Relaxed crystal structures

V3Fe3Sn4 (P4/mmm), relaxed in r2SCAN:
{"group": "P4/mmm", "cell": {"a": 3.036, "c": 19.578}, "sites": [["V", "1a", 0, 0, 0], ["V", "2h", 0.5, 0.5, 0.0778], ["Fe", "1d", 0.5, 0.5, 0.5], ["Fe", "2g", 0, 0, 0.1437], ["Sn", "2g", 0, 0, 0.3987], ["Sn", "2h", 0.5, 0.5, 0.2369]]}

V3Fe3Sn4 (R3m), relaxed in r2SCAN:
{"group": "R3m", "cell": {"a": 5.399, "c": 20.17}, "sites": [["V", "9b", 0.4952, 0.5048, 0.114], ["Fe", "9b", 0.5066, 0.4934, 0.8844], ["Sn", "3a", 0, 0, 0.0982], ["Sn", "3a", 0, 0, 0.8984], ["Sn", "3a", 0, 0, 0.3286], ["Sn", "3a", 0, 0, 0.6658]]}

VFeSn (Cm), relaxed in r2SCAN:
{"group": "Cm", "cell": {"a": 9.616, "b": 3.283, "c": 3.078, "beta": 106.94}, "sites": [["V", "2a", 0, 0, 0], ["Fe", "2a", 0.3616, 0, 0.3426], ["Sn", "2a", 0.6891, 0, 0.6799]]}

V3Fe3Sn4 (P1), relaxed in r2SCAN:
{"group": "P1", "cell": {"a": 7.368, "b": 7.526, "c": 7.551, "alpha": 42.72, "beta": 42.88, "gamma": 42.58}, "sites": [["V", "1a", 0.126, 0.608, 0.608], ["V", "1a", 0.6012, 0.1305, 0.5941], ["Fe", "1a", 0.5995, 0.5998, 0.1158], ["V", "1a", 0.8148, 0.4012, 0.4219], ["Fe", "1a", 0.3394, 0.8948, 0.4182], ["Fe", "1a", 0.3535, 0.4112, 0.8951], ["Sn", "1a", 0.1025, 0.1037, 0.0989], ["Sn", "1a", 0.8462, 0.9003, 0.9241], ["Sn", "1a", 0.2949, 0.3423, 0.3414], ["Sn", "1a", 0.6451, 0.6722, 0.6773]]}

V3Fe3Sn4 (P3m1), relaxed in r2SCAN:
{"group": "P3m1", "cell": {"a": 5.484, "c": 54.627}, "sites": [["V", "3d", 0.4928, 0.5072, 0], ["V", "3d", 0.5009, 0.4991, 0.0853], ["V", "3d", 0.4999, 0.5001, 0.1707], ["V", "3d", 0.5, 0.5, 0.2561], ["V", "3d", 0.5, 0.5, 0.3414], ["V", "3d", 0.5, 0.5, 0.4268], ["V", "3d", 0.4999, 0.5001, 0.5123], ["V", "3d", 0.5014, 0.4986, 0.5976], ["Sn", "1a", 0, 0, 0.0026], ["Sn", "1a", 0, 0, 0.0852], ["Sn", "1a", 0, 0, 0.1707], ["Sn", "1a", 0, 0, 0.2561], ["Sn", "1a", 0, 0, 0.3414], ["Sn", "1a", 0, 0, 0.4267], ["Sn", "1a", 0, 0, 0.5124], ["Sn", "1a", 0, 0, 0.598], ["Sn", "1b", "1/3", "2/3", 0.043], ["Sn", "1b", "1/3", "2/3", 0.128], ["Sn", "1b", "1/3", "2/3", 0.2134], ["Sn", "1b", "1/3", "2/3", 0.2988], ["Sn", "1b", "1/3", "2/3", 0.3841], ["Sn", "1b", "1/3", "2/3", 0.4695], ["Sn", "1b", "1/3", "2/3", 0.5552], ["Sn", "1b", "1/3", "2/3", 0.6396], ["Sn", "1c", "2/3", "1/3", 0.0423], ["Sn", "1c", "2/3", "1/3", 0.1281], ["Sn", "1c", "2/3", "1/3", 0.2134], ["Sn", "1c", "2/3", "1/3", 0.2988], ["Sn", "1c", "2/3", "1/3", 0.3841], ["Sn", "1c", "2/3", "1/3", 0.4695], ["Sn", "1c", "2/3", "1/3", 0.555], ["Sn", "1c", "2/3", "1/3", 0.6408], ["Fe", "3d", 0.4907, 0.5093, 0.6813], ["Fe", "3d", 0.1835, 0.8165, 0.7206], ["Fe", "3d", 0.484, 0.516, 0.7606], ["Fe", "3d", 0.1827, 0.8173, 0.8003], ["Fe", "3d", 0.484, 0.516, 0.8402], ["Fe", "3d", 0.1829, 0.8171, 0.88], ["Fe", "3d", 0.4841, 0.5159, 0.9197], ["Fe", "3d", 0.184, 0.816, 0.9598], ["Sn", "1a", 0, 0, 0.6799], ["Sn", "1c", "2/3", "1/3", 0.7212], ["Sn", "1a", 0, 0, 0.7603], ["Sn", "1c", "2/3", "1/3", 0.8004], ["Sn", "1a", 0, 0, 0.8402], ["Sn", "1c", "2/3", "1/3", 0.8799], ["Sn", "1a", 0, 0, 0.92], ["Sn", "1c", "2/3", "1/3", 0.9587]]}

V3Fe3Sn4 (P-3m1), relaxed in r2SCAN:
{"group": "P-3m1", "cell": {"a": 5.429, "c": 13.421}, "sites": [["Fe", "6i", 0.839, 0.161, 0.0802], ["V", "6i", 0.8322, 0.1678, 0.424], ["Sn", "2d", "1/3", "2/3", 0.0913], ["Sn", "2d", "1/3", "2/3", 0.3922], ["Sn", "2c", 0, 0, 0.2487], ["Sn", "2d", "1/3", "2/3", 0.7548]]}

V3Sn2 (R-3m), relaxed in r2SCAN:
{"group": "R-3m", "cell": {"a": 5.557, "c": 20.825}, "sites": [["V", "18h", 0.4969, 0.5031, 0.1126], ["Sn", "6c", 0, 0, 0.1042], ["Sn", "6c", 0, 0, 0.3324]]}

V3Fe3Sn4 (Cm), relaxed in r2SCAN:
{"group": "Cm", "cell": {"a": 9.518, "b": 5.51, "c": 27.192, "beta": 90.34}, "sites": [["Fe", "2a", 0.505, 0, 0], ["V", "4b", 0.7503, 0.2375, -0.0018], ["Sn", "2a", 0.0046, 0, 0.0013], ["Sn", "2a", 0.3355, 0, 0.0825], ["Sn", "2a", 0.6719, 0, 0.084], ["Fe", "2a", 0.5051, 0, 0.1682], ["V", "4b", 0.7557, 0.2512, 0.168], ["Sn", "2a", 0.0053, 0, 0.1675], ["Sn", "2a", 0.3386, 0, 0.2527], ["Sn", "2a", 0.6758, 0, 0.2526], ["Fe", "2a", 0.5088, 0, 0.3372], ["V", "4b", 0.7587, 0.2499, 0.3374], ["Sn", "2a", 0.0087, 0, 0.3373], ["Sn", "2a", 0.3412, 0, 0.4221], ["Sn", "2a", 0.679, 0, 0.4222], ["Fe", "2a", 0.5107, 0, 0.5046], ["V", "4b", 0.7613, 0.2511, 0.5073], ["Sn", "2a", 0.0111, 0, 0.5077], ["Sn", "2a", 0.3475, 0, 0.5923], ["Sn", "2a", 0.6734, 0, 0.5904], ["V", "2a", 0.5195, 0, 0.6762], ["Fe", "4b", 0.7574, 0.2436, 0.6728], ["Sn", "2a", 0.0106, 0, 0.6697], ["V", "2a", 0.8166, 0, 0.7506], ["Fe", "4b", 0.5906, 0.2279, 0.7537], ["Sn", "2a", 0.3306, 0, 0.7544], ["V", "2a", 0.5151, 0, 0.8355], ["Fe", "4b", 0.7433, 0.2227, 0.8346], ["Sn", "2a", 0.0045, 0, 0.8339], ["V", "2a", 0.8236, 0, 0.9149], ["Fe", "4b", 0.5913, 0.2259, 0.9164], ["Sn", "2a", 0.3319, 0, 0.9155]]}

V3Fe3Sn4 (Cm), relaxed in r2SCAN:
{"group": "Cm", "cell": {"a": 9.474, "b": 5.397, "c": 7.561, "beta": 115.51}, "sites": [["V", "4b", 0.132, 0.2307, 0.157], ["Fe", "2a", 0.8836, 0, 0.1633], ["Fe", "4b", 0.8691, 0.24, 0.8399], ["V", "2a", 0.1072, 0, 0.8349], ["Sn", "2a", 0.3983, 0, 0.1877], ["Sn", "2a", 0.6073, 0, 0.8166], ["Sn", "2a", 0.1689, 0, 0.5036], ["Sn", "2a", 0.8299, 0, 0.4894]]}

VSn (P6/mmm), relaxed in r2SCAN:
{"group": "P6/mmm", "cell": {"a": 5.512, "c": 4.671}, "sites": [["V", "3f", 0.5, 0, 0], ["Sn", "1a", 0, 0, 0], ["Sn", "2d", "1/3", "2/3", 0.5]]}

V3Fe3Sn4 (C2/m), relaxed in r2SCAN:
{"group": "C2/m", "cell": {"a": 9.394, "b": 5.46, "c": 13.305, "beta": 89.34}, "sites": [["V", "4i", 0.8523, 0, 0.0701], ["Fe", "8j", 0.0965, 0.2437, 0.0825], ["Fe", "4i", 0.8377, 0, 0.419], ["V", "8j", 0.0907, 0.2396, 0.4273], ["Sn", "4i", 0.3481, 0, 0.0949], ["Sn", "4i", 0.3415, 0, 0.3947], ["Sn", "4i", 0.0069, 0, 0.2493], ["Sn", "4i", 0.6761, 0, 0.2492]]}

V3Fe3Sn4 (P-1), relaxed in r2SCAN:
{"group": "P-1", "cell": {"a": 5.4, "b": 7.637, "c": 9.154, "alpha": 68.29, "beta": 86.16, "gamma": 87.49}, "sites": [["V", "2i", 0.0362, 0.2766, 0.3686], ["V", "2i", 0.2212, 0.9712, 0.3695], ["V", "2i", 0.4604, 0.2241, 0.1302], ["Fe", "2i", 0.028, 0.7895, 0.8859], ["Fe", "2i", 0.2766, 0.5332, 0.139], ["Fe", "2i", 0.5065, 0.2947, 0.3746], ["Sn", "2i", 0.2279, 0.4563, 0.8648], ["Sn", "2i", 0.2482, 0.5892, 0.4209], ["Sn", "2i", 0.2523, 0.9129, 0.0851], ["Sn", "2i", 0.2724, 0.0438, 0.6423]]}
